Relaxed structures from a DFT study of MoO2 adsorbed on Si-terminated hexagonal MoSi2(10-11)

They can include metastable forms and reference structures, such as a clean host or a free molecule. Learned potentials proposed many of the starting structures, and made any amorphous part.

A slab (Mo19O2Si42), relaxed in rev-vdW-DF2 with the first 27 atoms held:
63
Lattice="10.3614 0 0 -1.1248 10.3002 0 0 0 22.5" pbc="T T F"
Si 4.466 0.665 6
Si 9.451 2.389 6.018
Si 7.545 4.098 6
Si 2.169 5.822 6.018
Si 0.262 7.532 6
Si 5.248 9.255 6.018
Si 1.502 1.751 6.596
Si 4.58 5.184 6.596
Si 7.659 8.617 6.596
Si 7.383 1.099 7.139
Mo 5.476 2.832 7.148
Si 0.1 4.532 7.139
Mo 8.555 6.265 7.148
Si 3.179 7.965 7.139
Mo 1.273 9.699 7.148
Mo 9.818 0.487 7.717
Mo 2.536 3.92 7.717
Mo 5.614 7.354 7.717
Si 3.408 1.566 8.296
Mo 8.417 3.292 8.287
Si 6.487 4.999 8.296
Mo 1.134 6.726 8.287
Si -0.796 8.433 8.296
Mo 4.213 10.159 8.287
Si 0.491 2.657 8.839
Si 3.57 6.09 8.839
Si 6.649 9.524 8.839
Si 1.387 0.377 9.349
Si 6.34 2.091 9.423
Si 4.469 3.796 9.377
Si 9.451 5.522 9.407
Si 7.568 7.229 9.358
Si 2.157 8.973 9.43
Si 8.751 1.478 10.09
Si 1.502 4.904 10.069
Si 4.539 8.343 10.063
Mo 2.357 2.553 10.465
Mo 5.431 5.989 10.488
Si 0.1 7.669 10.511
Mo 8.464 9.405 10.55
Si 4.265 0.794 10.642
Si 7.36 4.252 10.579
Mo 9.788 3.63 11.151
Mo 2.523 7.031 11.199
Mo 6.677 0.154 11.301
Mo 5.267 3.048 11.624
Mo 8.386 6.433 11.608
Mo 1.017 9.926 11.576
Si 6.495 8.045 11.662
Si 0.374 1.329 11.82
Si 3.382 4.677 11.832
Si 0.426 5.811 12.229
Si 7.675 2.464 12.281
Si 3.157 9.183 12.479
Si -0.735 8.41 12.71
Si 8.761 0.245 12.776
Si 3.185 1.741 12.834
Si 1.464 3.438 12.846
Si 6.332 5.16 12.831
Si 4.591 6.873 12.841
Mo 5.491 9.248 13.609
O 3.674 9.46 14.088
O 7.204 9.824 14.25

A slab (Mo19O2Si42), relaxed in rev-vdW-DF2 with the first 27 atoms held:
63
Lattice="10.3614 0 0 -1.1248 10.3002 0 0 0 22.5" pbc="T T F"
Si 4.466 0.665 6
Si 9.451 2.389 6.018
Si 7.545 4.098 6
Si 2.169 5.822 6.018
Si 0.262 7.532 6
Si 5.248 9.255 6.018
Si 1.502 1.751 6.596
Si 4.58 5.184 6.596
Si 7.659 8.617 6.596
Si 7.383 1.099 7.139
Mo 5.476 2.832 7.148
Si 0.1 4.532 7.139
Mo 8.555 6.265 7.148
Si 3.179 7.965 7.139
Mo 1.273 9.699 7.148
Mo 9.818 0.487 7.717
Mo 2.536 3.92 7.717
Mo 5.614 7.354 7.717
Si 3.408 1.566 8.296
Mo 8.417 3.292 8.287
Si 6.487 4.999 8.296
Mo 1.134 6.726 8.287
Si -0.796 8.433 8.296
Mo 4.213 10.159 8.287
Si 0.491 2.657 8.839
Si 3.57 6.09 8.839
Si 6.649 9.524 8.839
Si 1.391 0.37 9.361
Si 6.356 2.09 9.42
Si 4.465 3.812 9.384
Si 9.444 5.566 9.429
Si 7.538 7.237 9.391
Si 2.167 8.961 9.425
Si 8.758 1.488 10.108
Si 1.494 4.904 10.095
Si 4.579 8.346 10.078
Mo 2.347 2.525 10.473
Si 7.316 4.215 10.546
Mo 5.468 5.99 10.496
Mo 8.505 9.424 10.479
Si 4.274 0.823 10.574
Si 0.071 7.714 10.564
Mo 6.721 0.199 11.187
Mo 9.74 3.666 11.17
Mo 2.53 7.052 11.185
Mo 5.208 3.029 11.63
Mo 1.07 9.898 11.592
Mo 8.368 6.534 11.693
Si 0.359 1.305 11.812
Si 6.46 8.171 11.824
Si 3.205 4.617 11.967
Si 3.473 9.313 12.24
Si 7.608 2.441 12.362
Si 0.471 6.104 12.36
Si 8.834 0.111 12.826
Si 4.559 6.915 12.829
Si 9.391 8.675 12.821
Si 3.195 1.678 12.87
Si 5.929 5.004 12.907
Si 1.582 3.401 13.256
Mo 9.342 4.439 13.415
O 7.53 5.408 13.38
O 0.424 3.688 14.454

A slab (Mo19O2Si42), relaxed in rev-vdW-DF2 with the first 27 atoms held:
63
Lattice="10.3614 0 0 -1.1248 10.3002 0 0 0 22.5" pbc="T T F"
Si 4.466 0.665 6
Si 9.451 2.389 6.018
Si 7.545 4.098 6
Si 2.169 5.822 6.018
Si 0.262 7.532 6
Si 5.248 9.255 6.018
Si 1.502 1.751 6.596
Si 4.58 5.184 6.596
Si 7.659 8.617 6.596
Si 7.383 1.099 7.139
Mo 5.476 2.832 7.148
Si 0.1 4.532 7.139
Mo 8.555 6.265 7.148
Si 3.179 7.965 7.139
Mo 1.273 9.699 7.148
Mo 9.818 0.487 7.717
Mo 2.536 3.92 7.717
Mo 5.614 7.354 7.717
Si 3.408 1.566 8.296
Mo 8.417 3.292 8.287
Si 6.487 4.999 8.296
Mo 1.134 6.726 8.287
Si -0.796 8.433 8.296
Mo 4.213 10.159 8.287
Si 0.491 2.657 8.839
Si 3.57 6.09 8.839
Si 6.649 9.524 8.839
Si 1.395 0.379 9.355
Si 6.355 2.119 9.415
Si 4.465 3.804 9.378
Si 9.448 5.53 9.423
Si 7.559 7.231 9.356
Si 2.153 8.966 9.442
Si 8.761 1.479 10.065
Si 1.494 4.919 10.09
Si 4.554 8.346 10.119
Mo 2.356 2.559 10.458
Mo 5.426 5.998 10.482
Mo 8.486 9.414 10.493
Si 4.265 0.81 10.626
Si 7.359 4.256 10.599
Si 0.095 7.702 10.573
Mo 6.707 0.211 11.068
Mo 9.797 3.624 11.182
Mo 2.532 7.033 11.24
Mo 5.268 3.046 11.616
Mo 8.363 6.461 11.583
Mo 1.003 9.955 11.593
Si 0.254 1.26 11.832
Si 3.41 4.683 11.831
Si 6.525 8.138 11.798
Si 7.676 2.348 12.237
Si 0.396 5.847 12.245
Si 3.285 9.3 12.393
Si 3.213 1.75 12.817
Si 1.434 3.382 12.803
Si 6.316 5.134 12.823
Si 9.405 8.578 12.797
Si 8.622 0.006 12.876
Si 4.607 6.845 12.852
Mo 5.636 8.94 14.026
O 3.842 9.588 13.973
O 6.403 8.254 15.368

A slab (Mo19O2Si42), relaxed in rev-vdW-DF2 with the first 27 atoms held:
63
Lattice="10.3614 0 0 -1.1248 10.3002 0 0 0 22.5" pbc="T T F"
Si 4.466 0.665 6
Si 9.451 2.389 6.018
Si 7.545 4.098 6
Si 2.169 5.822 6.018
Si 0.262 7.532 6
Si 5.248 9.255 6.018
Si 1.502 1.751 6.596
Si 4.58 5.184 6.596
Si 7.659 8.617 6.596
Si 7.383 1.099 7.139
Mo 5.476 2.832 7.148
Si 0.1 4.532 7.139
Mo 8.555 6.265 7.148
Si 3.179 7.965 7.139
Mo 1.273 9.699 7.148
Mo 9.818 0.487 7.717
Mo 2.536 3.92 7.717
Mo 5.614 7.354 7.717
Si 3.408 1.566 8.296
Mo 8.417 3.292 8.287
Si 6.487 4.999 8.296
Mo 1.134 6.726 8.287
Si -0.796 8.433 8.296
Mo 4.213 10.159 8.287
Si 0.491 2.657 8.839
Si 3.57 6.09 8.839
Si 6.649 9.524 8.839
Si 1.385 0.371 9.372
Si 6.352 2.081 9.425
Si 4.46 3.809 9.375
Si 9.441 5.583 9.423
Si 7.536 7.231 9.393
Si 2.163 8.973 9.429
Si 8.749 1.478 10.122
Si 1.477 4.932 10.081
Si 4.582 8.354 10.086
Mo 2.294 2.559 10.513
Mo 5.454 5.987 10.499
Mo 8.506 9.402 10.472
Si 4.262 0.839 10.586
Si 7.302 4.186 10.577
Si 0.085 7.683 10.589
Mo 9.77 3.679 11.109
Mo 6.722 0.195 11.225
Mo 2.54 7.062 11.167
Mo 5.202 3.049 11.62
Mo 1.056 9.909 11.603
Mo 8.401 6.504 11.686
Si 0.28 1.264 11.832
Si 6.479 8.146 11.805
Si 3.26 4.665 11.867
Si 3.463 9.323 12.247
Si 7.461 2.327 12.525
Si 0.576 6.126 12.475
Si 8.817 0.034 12.842
Si 3.203 1.713 12.847
Si 4.567 6.923 12.845
Si 9.38 8.646 12.816
Si 5.929 5.012 12.936
Si 1.397 3.421 12.991
Mo 9.318 4.417 13.313
O 7.511 5.456 13.38
O 8.213 2.84 13.909
